Relaxed surfaces of PtSiS (P213)

Miller indices refer to the conventional cell with roughly a = 5.7 Å. A slab's termination, or an adsorbate's site, needn't be the most stable one. Unless it was free, the lattice is the bulk crystal's, which may come from another functional.

A (100) slab (8 Pt, 8 S and 8 Si atoms), relaxed in r2SCAN:
24
Lattice="5.808 0 0 0 5.808 0 0 0 24.2401" pbc="T T F"
S 2.061 2.004 7.099
Pt 5.589 2.646 7.54
Si 0.599 4.688 7.855
Pt 2.703 5.642 7.927
Si 3.456 3.364 8.197
S 4.993 0.506 8.282
Si 2.291 0.864 10.076
S 0.752 3.884 10.129
Pt 3 3.051 10.576
Pt 0.07 0.305 10.767
Si 5.189 2.519 11.219
S 3.584 5.373 11.285
S 2.224 2.469 12.955
Si 0.619 5.423 13.021
Pt 5.738 3.209 13.474
Pt 2.808 0.147 13.664
S 5.056 0.98 14.112
Si 3.517 3.768 14.165
Si 2.352 0.46 16.043
S 0.815 3.41 15.958
Pt 3.105 2.738 16.313
Si 5.209 1.784 16.385
Pt 0.219 5.55 16.7
S 3.747 4.908 17.141

A (110) slab (12 Pt, 12 S and 12 Si atoms), relaxed in r2SCAN:
36
Lattice="5.808 0 0 0 8.2138 0 0 0 26.7442" pbc="T T F"
S 0.722 6.155 7.055
S 3.317 3.352 7.911
Pt 5.674 4.078 8.408
Si 2.011 4.997 8.386
Pt 5.709 8.129 8.427
Si 3.578 0.039 9.129
Si 0.415 1.997 9.362
Pt 2.705 1.972 10.18
Pt 2.931 6.19 10.22
Si 5.135 5.268 10.33
S 0.673 7.047 10.395
S 5.062 2.038 11.24
S 2.194 4.096 11.394
Si 2.235 0.9 12.305
S 3.531 7.312 12.339
Pt 5.702 4.178 12.358
Pt 0.016 8.204 12.461
Si 3.481 4.112 13.206
Si 0.577 6.156 13.538
Pt 2.92 2.064 14.283
Si 5.139 1.154 14.439
S 0.627 2.955 14.405
Pt 2.798 6.089 14.387
S 5.098 6.171 15.35
S 2.158 0.016 15.505
S 3.577 3.22 16.349
Si 2.231 4.999 16.414
Pt 0.027 4.078 16.524
Pt 5.609 0.081 16.564
Si 3.319 0.057 17.382
Si 0.674 2.014 17.616
Pt 2.805 2.138 18.317
Pt 2.769 6.189 18.336
Si 4.915 5.27 18.359
S 0.413 6.915 18.833
S 3.626 4.113 19.689

A (201) slab (16 Pt, 16 S and 16 Si atoms), relaxed in r2SCAN with the first 20 atoms held:
48
Lattice="5.808 0 0 0 12.9871 0 0 0 25.7662" pbc="T T F"
S 5.154 9.383 10.864
S 0.654 6.072 10.993
Pt 2.96 5.17 11.21
Pt 5.752 11.763 11.26
Si 5.184 4.358 11.564
Si 0.624 1.02 11.747
Si 3.528 11.967 12.122
Si 2.28 8.629 12.305
Pt 2.848 1.224 12.609
Pt 0.056 7.817 12.659
S 3.558 6.915 12.876
S 2.25 3.604 13.005
S 5.154 1.591 13.461
S 0.654 11.267 13.59
Pt 2.96 10.365 13.808
Pt 5.752 3.971 13.858
Si 5.184 9.552 14.162
Si 0.624 6.214 14.344
Si 3.528 4.175 14.72
Si 2.28 0.837 14.902
S 3.567 9.518 7.513
Pt 0.012 10.435 7.718
Si 2.231 11.161 7.836
S 2.312 5.219 8.001
S 0.758 1.026 8.307
Pt 3.026 0.176 8.541
Pt 5.79 6.471 8.771
Si 5.2 12.384 8.939
Si 0.591 8.668 9.133
Si 3.522 6.601 9.409
Si 2.211 3.67 9.689
S 3.6 1.942 9.979
Pt 0.102 2.652 10.035
Pt 2.82 8.867 9.973
S 2.19 11.206 10.507
Pt 2.897 6.411 15.102
Pt 0.103 0.027 15.166
S 3.664 12.113 15.256
S 5.134 7.056 16.039
S 2.138 8.974 15.953
Pt 2.874 2.546 16.302
S 0.602 3.375 16.488
Pt 5.633 9.533 16.504
Si 5.054 1.667 16.616
Si 3.506 10.44 16.85
Si 0.579 11.797 17.186
Pt 2.703 12.153 18.052
S 4.981 0.222 18.412

A (511) slab (40 Pt, 40 S and 40 Si atoms), relaxed in r2SCAN with the first 60 atoms held:
120
Lattice="8.2138 0 0 4.1069 21.34 0 0 0 27.7451" pbc="T T F"
S 8.214 16.519 11.3
Si 2.053 10.108 11.424
Si 2.936 4.968 11.581
Pt 8.135 7.098 11.569
Si 3.224 15.638 11.581
Pt 10.346 17.768 11.569
Pt 4.107 7.053 11.698
S 5.235 9.267 11.693
Pt 6.16 17.874 11.655
S 9.139 19.937 11.693
S 6.16 4.069 11.804
Si 4.107 19.08 11.904
S 4.107 12.568 12.418
Si 6.16 6.156 12.542
Si 7.043 1.016 12.699
Pt 4.028 3.146 12.687
Si 7.331 11.686 12.699
Pt 6.239 13.816 12.687
Pt 8.214 3.101 12.815
S 1.128 5.315 12.811
Pt 10.267 13.922 12.772
S 5.032 15.985 12.811
S 2.053 0.118 12.922
Si 8.214 15.128 13.022
S 8.214 8.616 13.536
Si 2.053 2.205 13.659
Si 3.224 7.734 13.817
Pt 2.132 9.864 13.805
Si 7.043 18.404 13.817
Pt 4.028 20.534 13.805
S 5.235 1.364 13.929
Pt 6.16 9.971 13.89
S 9.139 12.034 13.929
Pt 8.214 20.489 13.933
S 10.267 17.506 14.039
Si 4.107 11.176 14.14
S 4.107 4.664 14.654
Si 10.267 19.593 14.777
Si 7.331 3.782 14.934
Pt 6.239 5.913 14.922
Si 2.936 14.452 14.934
Pt 8.135 16.583 14.922
Pt 2.053 6.019 15.008
S 5.032 8.082 15.046
S 5.235 18.752 15.046
Pt 4.107 16.537 15.051
S 6.16 13.554 15.157
Si 8.214 7.224 15.258
S 8.214 0.712 15.771
Si 6.16 15.641 15.895
Pt 2.132 1.961 16.04
Pt 4.028 12.631 16.04
Pt 6.16 2.067 16.126
Si 7.043 10.5 16.052
Si 7.331 21.17 16.052
S 0.925 4.13 16.164
Pt 8.214 12.585 16.169
S 9.342 14.8 16.164
S 2.053 9.602 16.275
Si 4.107 3.273 16.375
S 6.191 19.816 7.243
Pt 8.229 1.404 7.345
Si 11.114 20.794 7.292
Si 1.963 0.459 8.116
Pt 3.978 19.017 8.295
S 9.199 21.119 8.252
S 10.288 15.863 8.366
Pt 8.172 18.911 8.418
Si 7.206 16.832 8.611
S 4.126 3.203 8.964
Si 10.261 17.94 9.142
Si 7.346 2.198 9.32
Pt 8.156 14.927 9.326
S 5.161 17.106 9.284
Pt 6.332 4.239 9.431
Pt 2.118 4.406 9.542
S 6.177 11.881 9.475
Pt 4.068 14.943 9.488
Si 3.115 12.851 9.614
Si 8.282 5.453 9.761
Si 6.177 13.967 10.213
S 4.103 20.473 10.221
S 9.311 13.163 10.417
Pt 2.149 0.37 10.459
Pt 6.14 0.507 10.516
Pt 4.064 11.038 10.536
Si 7.327 19.617 10.522
S 0.926 2.483 10.563
S 2.102 8.05 10.624
Pt 8.196 11.046 10.608
Si 4.115 1.791 10.669
Si 7.203 9.028 10.879
Si 10.249 11.678 16.991
Pt 4.123 8.66 17.077
S 8.381 18.122 17.073
Pt 10.456 19.328 17.123
Si 4.289 20.355 17.145
Si 2.947 6.609 17.185
S 5.157 10.85 17.181
Pt 6.316 19.366 17.205
S 5.105 0.135 17.284
Pt 8.147 8.735 17.25
Si 3.422 17.155 17.347
S 6.274 5.76 17.645
Pt 4.197 4.857 18.04
Si 6.052 7.87 18.127
S 4.388 14.055 18.199
Pt 6.485 15.288 18.236
Si 8.601 16.22 18.165
Si 7.648 13.153 18.445
S 5.345 17.457 18.43
Pt 10.641 15.353 18.522
S 1.715 7.228 18.912
Si 3.326 8.91 19.197
Pt 2.411 11.167 19.316
Si 4.589 12.08 19.284
S 8.499 10.068 19.37
S 9.587 13.38 19.543
Pt 6.72 11.491 19.695
S 5.223 8.253 20.177
